Relaxed structures: P212121 BaSiO3(001) on P21/m HfSe3(001)

4 cells of BaSiO3(001) on 5 of HfSe3(001), with [010] along [100]; the film is strained by +1.8% and −3.6% in the plane and +1.1% along its normal. The learned potential PET-MAD placed the film on the substrate, for up to three pairs of terminations. DFT then relaxed up to 6 Å on each side of the interface, with the rest of the substrate held and the rest of the film rigid, and the same atoms of each slab alone.

The interface (24 Ba, 30 Hf, 72 O, 90 Se and 24 Si atoms), relaxed in r2SCAN+rVV10:
240
Lattice="0 5.3766 0 -18.6152 0 0 0 0 60.48" pbc="T T F"
Se -17.683 5.163 7.939
Se -13.96 5.163 7.939
Se -10.237 5.163 7.939
Se -6.514 5.163 7.939
Se -2.791 5.163 7.939
Se -17.691 2.143 7.96
Se -13.968 2.143 7.96
Se -10.245 2.143 7.96
Se -6.521 2.143 7.96
Se -2.799 2.143 7.96
Hf -15.826 0.96 9.56
Hf -12.102 0.96 9.56
Hf -8.38 0.96 9.56
Hf -4.657 0.96 9.56
Hf -0.933 0.96 9.56
Se -15.823 3.65 10.55
Se -12.1 3.65 10.55
Se -8.377 3.65 10.55
Se -4.654 3.65 10.55
Se -0.93 3.65 10.55
Se -17.686 0.956 11.53
Se -13.963 0.956 11.53
Se -10.239 0.956 11.53
Se -6.516 0.956 11.53
Se -2.793 0.956 11.53
Hf -17.684 3.645 12.517
Hf -13.961 3.645 12.517
Hf -10.238 3.645 12.517
Hf -6.515 3.645 12.517
Hf -2.792 3.645 12.517
Se -15.823 2.452 14.115
Se -12.1 2.452 14.115
Se -8.377 2.452 14.115
Se -4.654 2.452 14.115
Se -0.931 2.452 14.115
Se -15.823 4.816 14.147
Se -12.1 4.816 14.147
Se -8.377 4.816 14.147
Se -4.654 4.816 14.147
Se -0.931 4.816 14.147
Se -17.684 1.014 17.358
Se -13.961 1.014 17.358
Se -10.238 1.014 17.358
Se -6.515 1.014 17.358
Se -2.792 1.014 17.358
Se -17.684 3.378 17.39
Se -13.961 3.378 17.39
Se -10.238 3.378 17.39
Se -6.515 3.378 17.39
Se -2.792 3.378 17.39
Hf -15.823 2.184 18.987
Hf -12.1 2.184 18.987
Hf -8.377 2.184 18.987
Hf -4.654 2.184 18.987
Hf -0.931 2.184 18.987
Se -15.823 4.875 19.966
Se -12.1 4.875 19.966
Se -8.377 4.875 19.966
Se -4.654 4.875 19.966
Se -0.931 4.875 19.966
Se -17.684 2.185 20.954
Se -13.961 2.185 20.954
Se -10.238 2.185 20.954
Se -6.515 2.185 20.954
Se -2.792 2.185 20.954
Hf -17.684 4.876 21.933
Hf -13.961 4.876 21.933
Hf -10.238 4.876 21.933
Hf -6.515 4.876 21.933
Hf -2.792 4.876 21.933
Se -15.823 3.683 23.53
Se -12.1 3.683 23.53
Se -8.377 3.683 23.53
Se -4.654 3.683 23.53
Se -0.931 3.683 23.53
Se -15.823 0.67 23.562
Se -12.1 0.67 23.562
Se -8.377 0.67 23.562
Se -4.654 0.67 23.562
Se -0.931 0.67 23.562
Se -17.684 2.244 26.773
Se -13.961 2.244 26.773
Se -10.238 2.244 26.773
Se -6.515 2.244 26.773
Se -2.792 2.244 26.773
Se -17.684 4.609 26.805
Se -13.961 4.609 26.805
Se -10.238 4.609 26.805
Se -6.515 4.609 26.805
Se -2.792 4.609 26.805
Hf -15.823 3.415 28.403
Hf -12.1 3.415 28.403
Hf -8.377 3.415 28.403
Hf -4.654 3.415 28.403
Hf -0.931 3.415 28.403
Se -15.819 0.724 29.39
Se -12.096 0.732 29.38
Se -8.376 0.738 29.372
Se -4.657 0.733 29.381
Se -0.935 0.725 29.391
Se -17.684 3.401 30.371
Se -13.958 3.406 30.372
Se -10.236 3.416 30.369
Se -6.517 3.416 30.37
Se -2.796 3.407 30.372
Hf -17.684 0.703 31.346
Hf -13.939 0.716 31.352
Hf -10.225 0.739 31.353
Hf -6.529 0.74 31.355
Hf -2.814 0.718 31.354
Se -15.804 4.89 32.926
Se -12.066 4.872 32.883
Se -8.376 4.867 32.854
Se -4.687 4.872 32.883
Se -0.95 4.888 32.924
Se -15.837 1.866 32.992
Se -0.912 1.865 32.997
Se -12.123 1.849 33.06
Se -8.379 1.846 33.089
Se -4.632 1.85 33.065
O -17.671 4.931 35.835
O -13.034 4.917 35.847
O -3.687 4.927 35.84
O -8.357 4.91 35.856
Ba -10.758 3.34 36.191
Ba -6.102 3.335 36.186
Ba -15.415 3.355 36.228
Ba -1.451 3.352 36.225
O -8.353 2.15 36.802
O -17.663 2.16 36.811
O -13 2.153 36.803
O -3.709 2.158 36.809
Si -17.967 0.599 36.986
Si -13.317 0.597 36.991
Si -8.659 0.593 36.995
Si -4.002 0.595 36.987
O -10.303 0.535 37.366
O -5.648 0.524 37.359
O -0.994 0.542 37.378
O -14.957 0.552 37.384
O -17.285 0.136 38.457
O -12.631 0.135 38.459
O -7.976 0.138 38.463
O -3.324 0.137 38.459
Si -15.657 0.043 38.811
Si -11.001 0.027 38.796
Si -6.343 0.023 38.793
Si -1.693 0.04 38.808
O -10.692 3.837 38.948
O -6.043 3.832 38.945
O -15.341 3.857 38.982
O -1.384 3.853 38.98
Ba -17.741 2.672 39.681
Ba -13.086 2.669 39.679
Ba -8.432 2.667 39.676
Ba -3.779 2.67 39.679
O -15.344 1.018 40.034
O -10.676 0.993 40.023
O -6.016 0.989 40.02
O -1.38 1.015 40.03
O -17.596 3.733 42.075
O -12.942 3.733 42.075
O -8.288 3.733 42.075
O -3.634 3.733 42.075
Ba -15.225 5.37 42.423
Ba -10.571 5.37 42.423
Ba -5.917 5.37 42.423
Ba -1.263 5.37 42.423
O -17.613 1.178 43.048
O -12.96 1.178 43.048
O -8.306 1.178 43.048
O -3.652 1.178 43.048
Si -17.31 2.729 43.282
Si -12.656 2.729 43.282
Si -8.002 2.729 43.282
Si -3.348 2.729 43.282
O -15.688 2.82 43.678
O -11.034 2.82 43.678
O -6.38 2.82 43.678
O -1.727 2.82 43.678
O -18.015 3.215 44.715
O -13.361 3.215 44.715
O -8.707 3.215 44.715
O -4.053 3.215 44.715
Si -14.983 3.304 45.112
Si -10.329 3.304 45.112
Si -5.675 3.304 45.112
Si -1.022 3.304 45.112
O -15.288 4.854 45.35
O -10.635 4.854 45.35
O -5.981 4.854 45.35
O -1.327 4.854 45.35
Ba -17.552 0.663 45.972
Ba -12.899 0.663 45.972
Ba -8.245 0.663 45.972
Ba -3.591 0.663 45.972
O -15.266 2.296 46.316
O -10.613 2.296 46.316
O -5.959 2.296 46.316
O -1.305 2.296 46.316
O -17.638 5.023 48.36
O -12.984 5.023 48.36
O -8.33 5.023 48.36
O -3.676 5.023 48.36
Ba -15.397 3.338 48.73
Ba -10.744 3.338 48.73
Ba -6.09 3.338 48.73
Ba -1.436 3.338 48.73
O -17.655 2.167 49.446
O -13.002 2.167 49.446
O -8.348 2.167 49.446
O -3.694 2.167 49.446
Si -17.961 0.599 49.597
Si -13.307 0.599 49.597
Si -8.653 0.599 49.597
Si -4 0.599 49.597
O -14.936 0.489 49.934
O -10.282 0.489 49.934
O -5.628 0.489 49.934
O -0.975 0.489 49.934
O -17.261 0.089 51.022
O -12.607 0.089 51.022
O -7.954 0.089 51.022
O -3.3 0.089 51.022
Si -15.618 0.053 51.416
Si -10.965 0.053 51.416
Si -6.311 0.053 51.416
Si -1.657 0.053 51.416
O -15.31 3.877 51.63
O -10.657 3.877 51.63
O -6.003 3.877 51.63
O -1.349 3.877 51.63
Ba -17.727 2.652 52.213
Ba -13.073 2.652 52.213
Ba -8.419 2.652 52.213
Ba -3.765 2.652 52.213
O -15.328 1.13 52.535
O -10.674 1.13 52.535
O -6.02 1.13 52.535
O -1.367 1.13 52.535

The strained slab of P212121 BaSiO3(001) alone (24 Ba, 72 O and 24 Si atoms), relaxed in r2SCAN+rVV10:
120
Lattice="0 5.3766 0 -18.6152 0 0 0 0 30.24" pbc="T T F"
O -17.675 4.879 6.772
O -13.021 4.879 6.772
O -8.368 4.879 6.772
O -3.714 4.879 6.772
Ba -15.414 3.333 7.118
Ba -10.761 3.333 7.118
Ba -6.107 3.333 7.118
Ba -1.453 3.333 7.118
O -17.659 2.124 7.705
O -13.005 2.124 7.705
O -8.351 2.124 7.705
O -3.698 2.124 7.705
Si -17.966 0.567 7.904
Si -13.312 0.567 7.904
Si -8.659 0.567 7.904
Si -4.005 0.567 7.904
O -14.956 0.522 8.295
O -10.302 0.522 8.295
O -5.649 0.522 8.295
O -0.995 0.522 8.295
O -17.286 0.123 9.382
O -12.632 0.123 9.382
O -7.979 0.123 9.381
O -3.325 0.123 9.382
Si -15.656 0.011 9.72
Si -11.002 0.011 9.72
Si -6.348 0.011 9.72
Si -1.695 0.011 9.72
O -15.352 3.819 9.867
O -10.699 3.819 9.866
O -6.045 3.819 9.867
O -1.391 3.819 9.866
Ba -17.749 2.644 10.59
Ba -13.095 2.644 10.59
Ba -8.441 2.644 10.59
Ba -3.788 2.644 10.59
O -15.334 0.97 10.954
O -10.68 0.969 10.954
O -6.026 0.97 10.954
O -1.372 0.97 10.954
O -17.618 3.69 12.999
O -12.964 3.69 12.999
O -8.31 3.69 12.999
O -3.657 3.69 12.999
Ba -15.247 5.326 13.347
Ba -10.593 5.326 13.347
Ba -5.939 5.326 13.347
Ba -1.285 5.326 13.347
O -17.636 1.134 13.972
O -12.982 1.134 13.972
O -8.328 1.134 13.972
O -3.674 1.134 13.972
Si -17.332 2.685 14.206
Si -12.678 2.685 14.206
Si -8.024 2.685 14.206
Si -3.37 2.685 14.206
O -15.71 2.776 14.602
O -11.056 2.776 14.602
O -6.403 2.776 14.602
O -1.749 2.776 14.602
O -18.037 3.171 15.639
O -13.383 3.171 15.639
O -8.729 3.171 15.639
O -4.075 3.171 15.639
Si -15.005 3.26 16.036
Si -10.351 3.26 16.036
Si -5.697 3.26 16.036
Si -1.044 3.26 16.036
O -15.311 4.81 16.274
O -10.657 4.81 16.274
O -6.003 4.81 16.274
O -1.349 4.81 16.274
Ba -17.575 0.62 16.896
Ba -12.921 0.62 16.896
Ba -8.267 0.62 16.896
Ba -3.613 0.62 16.896
O -15.289 2.252 17.24
O -10.635 2.252 17.24
O -5.981 2.252 17.24
O -1.327 2.252 17.24
O -17.66 4.979 19.284
O -13.006 4.979 19.284
O -8.352 4.979 19.284
O -3.699 4.979 19.284
Ba -15.42 3.294 19.654
Ba -10.766 3.294 19.654
Ba -6.112 3.294 19.654
Ba -1.458 3.294 19.654
O -17.677 2.123 20.37
O -13.024 2.123 20.37
O -8.37 2.123 20.37
O -3.716 2.123 20.37
Si -17.983 0.555 20.521
Si -13.329 0.555 20.521
Si -8.676 0.555 20.521
Si -4.022 0.555 20.521
O -14.958 0.445 20.858
O -10.305 0.445 20.858
O -5.651 0.445 20.858
O -0.997 0.445 20.858
O -17.283 0.045 21.946
O -12.63 0.045 21.946
O -7.976 0.045 21.946
O -3.322 0.045 21.946
Si -15.641 0.009 22.34
Si -10.987 0.009 22.34
Si -6.333 0.009 22.34
Si -1.679 0.009 22.34
O -15.333 3.833 22.554
O -10.679 3.833 22.554
O -6.025 3.833 22.554
O -1.371 3.833 22.554
Ba -17.749 2.608 23.137
Ba -13.095 2.608 23.137
Ba -8.441 2.608 23.137
Ba -3.787 2.608 23.137
O -15.35 1.087 23.459
O -10.696 1.087 23.459
O -6.043 1.087 23.459
O -1.389 1.087 23.459
